Relaxed crystal structures

La(O2)F (P21/m), no spin, relaxed in r2SCAN:
{"group": "P2_1/m", "cell": {"a": 4.134, "b": 4.126, "c": 6.234, "beta": 91.85}, "sites": [["La", "2e", 0.2432, 0.25, 0.2435], ["O", "2e", 0.111, 0.25, 0.8594], ["O", "2e", 0.4636, 0.25, 0.8519], ["F", "2e", 0.7542, 0.25, 0.4578]]}

La4O4(O2)3 (C2/m), relaxed in r2SCAN:
{"group": "C2/m", "cell": {"a": 6.886, "b": 4.145, "c": 15.849, "beta": 107.76}, "sites": [["La", "4i", 0.3467, 0, 0.117], ["La", "4i", 0.8278, 0, 0.3184], ["O", "4i", 0.9406, 0, 0.0319], ["O", "4i", 0.7162, 0, 0.1574], ["O", "4i", 0.457, 0, 0.2775], ["O", "4i", 0.1319, 0, 0.4584], ["O", "4i", 0.2255, 0, 0.3969]]}

La2O2(O2) (P-1), relaxed in r2SCAN:
{"group": "P-1", "cell": {"a": 3.952, "b": 4.379, "c": 6.668, "alpha": 107.56, "beta": 82.62, "gamma": 89.84}, "sites": [["La", "2i", 0.2875, 0.1617, 0.3097], ["O", "2i", 0.7424, 0.2697, 0.5451], ["O", "2i", 0.1626, 0.9326, -0.0639]]}

La5O5(O2)3 (Cm), relaxed in r2SCAN:
{"group": "Cm", "cell": {"a": 6.811, "b": 4.096, "c": 18.168, "beta": 90.62}, "sites": [["La", "2a", 0.732, 0, 0.9027], ["La", "2a", 0.2618, 0, 0.0987], ["La", "2a", 0.6058, 0, 0.2681], ["La", "2a", 0.1377, 0, 0.4649], ["La", "2a", 0.4824, 0, 0.6345], ["O", "2a", 0.3899, 0, 0.8767], ["O", "2a", 0.0798, 0, 0.9783], ["O", "2a", 0.9114, 0, 0.0292], ["O", "2a", 0.6031, 0, 0.1356], ["O", "2a", 0.2639, 0, 0.2372], ["O", "2a", 0.9543, 0, 0.3434], ["O", "2a", 0.7906, 0, 0.3965], ["O", "2a", 0.4802, 0, 0.5022], ["O", "2a", 0.1397, 0, 0.6027], ["O", "2a", 0.8276, 0, 0.7067], ["O", "2a", 0.6823, 0, 0.7549]]}

La7O7(O2)4 (Cm), relaxed in r2SCAN:
{"group": "Cm", "cell": {"a": 6.811, "b": 4.105, "c": 24.794, "beta": 92.53}, "sites": [["La", "2a", 0.7231, 0, 0.9287], ["La", "2a", 0.27, 0, 0.0724], ["La", "2a", 0.629, 0, 0.1965], ["La", "2a", 0.1783, 0, 0.3406], ["La", "2a", 0.5382, 0, 0.4646], ["La", "2a", 0.0876, 0, 0.6087], ["La", "2a", 0.4474, 0, 0.7329], ["O", "2a", 0.3781, 0, 0.9092], ["O", "2a", 0.0768, 0, 0.9836], ["O", "2a", 0.9131, 0, 0.0209], ["O", "2a", 0.6146, 0, 0.0988], ["O", "2a", 0.2841, 0, 0.1732], ["O", "2a", 0.9839, 0, 0.2509], ["O", "2a", 0.8247, 0, 0.2897], ["O", "2a", 0.524, 0, 0.367], ["O", "2a", 0.1932, 0, 0.4413], ["O", "2a", 0.893, 0, 0.519], ["O", "2a", 0.7341, 0, 0.5579], ["O", "2a", 0.4335, 0, 0.6354], ["O", "2a", 0.1016, 0, 0.709], ["O", "2a", 0.799, 0, 0.7847], ["O", "2a", 0.6591, 0, 0.8205]]}

La7O7(O3)(O2)3 (Cm), relaxed in r2SCAN:
{"group": "Cm", "cell": {"a": 6.825, "b": 4.098, "c": 25.623, "beta": 95.28}, "sites": [["La", "2a", 0.7196, 0, 0.9301], ["La", "2a", 0.2931, 0, 0.0693], ["La", "2a", 0.6735, 0, 0.1897], ["La", "2a", 0.2483, 0, 0.3297], ["La", "2a", 0.6297, 0, 0.4501], ["La", "2a", 0.2048, 0, 0.59], ["La", "2a", 0.5842, 0, 0.7106], ["O", "2a", 0.3744, 0, 0.9117], ["O", "2a", 0.0851, 0, 0.9835], ["O", "2a", 0.9264, 0, 0.0192], ["O", "2a", 0.6419, 0, 0.0951], ["O", "2a", 0.325, 0, 0.1674], ["O", "2a", 1.0383, 0, 0.2429], ["O", "2a", 0.8859, 0, 0.2805], ["O", "2a", 0.5983, 0, 0.3555], ["O", "2a", 0.281, 0, 0.4276], ["O", "2a", 0.9941, 0, 0.5031], ["O", "2a", 0.8423, 0, 0.5409], ["O", "2a", 0.5549, 0, 0.6164], ["O", "2a", 0.2378, 0, 0.6869], ["O", "2a", 0.9464, 0, 0.7603], ["O", "2a", 0.9092, 0, 0.8135], ["O", "2a", 0.722, 0, 0.8186]]}

La9O9(O3)(O2)4 (Cm), relaxed in r2SCAN:
{"group": "Cm", "cell": {"a": 6.823, "b": 4.104, "c": 32.29, "beta": 95.81}, "sites": [["La", "2a", 0.7172, 0, 0.9445], ["La", "2a", 0.2959, 0, 0.0551], ["La", "2a", 0.6806, 0, 0.1507], ["La", "2a", 0.2602, 0, 0.2617], ["La", "2a", 0.6456, 0, 0.3573], ["La", "2a", 0.2253, 0, 0.4683], ["La", "2a", 0.6108, 0, 0.5638], ["La", "2a", 0.1908, 0, 0.6749], ["La", "2a", 0.5742, 0, 0.7706], ["O", "2a", 0.3712, 0, 0.9298], ["O", "2a", 0.0845, 0, 0.9867], ["O", "2a", 0.9272, 0, 0.015], ["O", "2a", 0.6456, 0, 0.0752], ["O", "2a", 0.3309, 0, 0.1326], ["O", "2a", 0.0468, 0, 0.1924], ["O", "2a", 0.8957, 0, 0.2223], ["O", "2a", 0.611, 0, 0.2819], ["O", "2a", 0.296, 0, 0.3391], ["O", "2a", 0.0119, 0, 0.399], ["O", "2a", 0.8609, 0, 0.4289], ["O", "2a", 0.5761, 0, 0.4885], ["O", "2a", 0.261, 0, 0.5457], ["O", "2a", 0.9768, 0, 0.6056], ["O", "2a", 0.8263, 0, 0.6356], ["O", "2a", 0.5417, 0, 0.6956], ["O", "2a", 0.2269, 0, 0.7514], ["O", "2a", 0.9381, 0, 0.8096], ["O", "2a", 0.903, 0, 0.852], ["O", "2a", 0.7157, 0, 0.856]]}

La9O9(O3)(O2)4 (C2/m), relaxed in r2SCAN:
{"group": "C2/m", "cell": {"a": 6.839, "b": 4.119, "c": 63.966, "beta": 95.39}, "sites": [["La", "4i", 0.1909, 0, 0.024], ["La", "4i", 0.767, 0, 0.0798], ["La", "4i", 0.1488, 0, 0.1279], ["La", "4i", 0.7249, 0, 0.1837], ["La", "4i", 0.1067, 0, 0.2317], ["La", "4i", 0.6828, 0, 0.2875], ["La", "4i", 0.0647, 0, 0.3356], ["La", "4i", 0.6411, 0, 0.3914], ["La", "4i", 0.0207, 0, 0.4395], ["O", "4i", 0.8414, 0, 0.0144], ["O", "4i", 0.5549, 0, 0.0444], ["O", "4i", 0.403, 0, 0.0595], ["O", "4i", 0.1166, 0, 0.0894], ["O", "4i", 0.7993, 0, 0.1183], ["O", "4i", 0.5128, 0, 0.1482], ["O", "4i", 0.3609, 0, 0.1633], ["O", "4i", 0.0745, 0, 0.1933], ["O", "4i", 0.7572, 0, 0.2221], ["O", "4i", 0.4707, 0, 0.2521], ["O", "4i", 0.3189, 0, 0.2672], ["O", "4i", 0.0324, 0, 0.2971], ["O", "4i", 0.7151, 0, 0.326], ["O", "4i", 0.4283, 0, 0.3559], ["O", "4i", 0.2771, 0, 0.3711], ["O", "4i", 0.9907, 0, 0.4013], ["O", "4i", 0.674, 0, 0.4294], ["O", "4i", 0.3838, 0, 0.4585], ["O", "4i", 0.3418, 0, 0.4803], ["O", "4i", 0.1575, 0, 0.482]]}
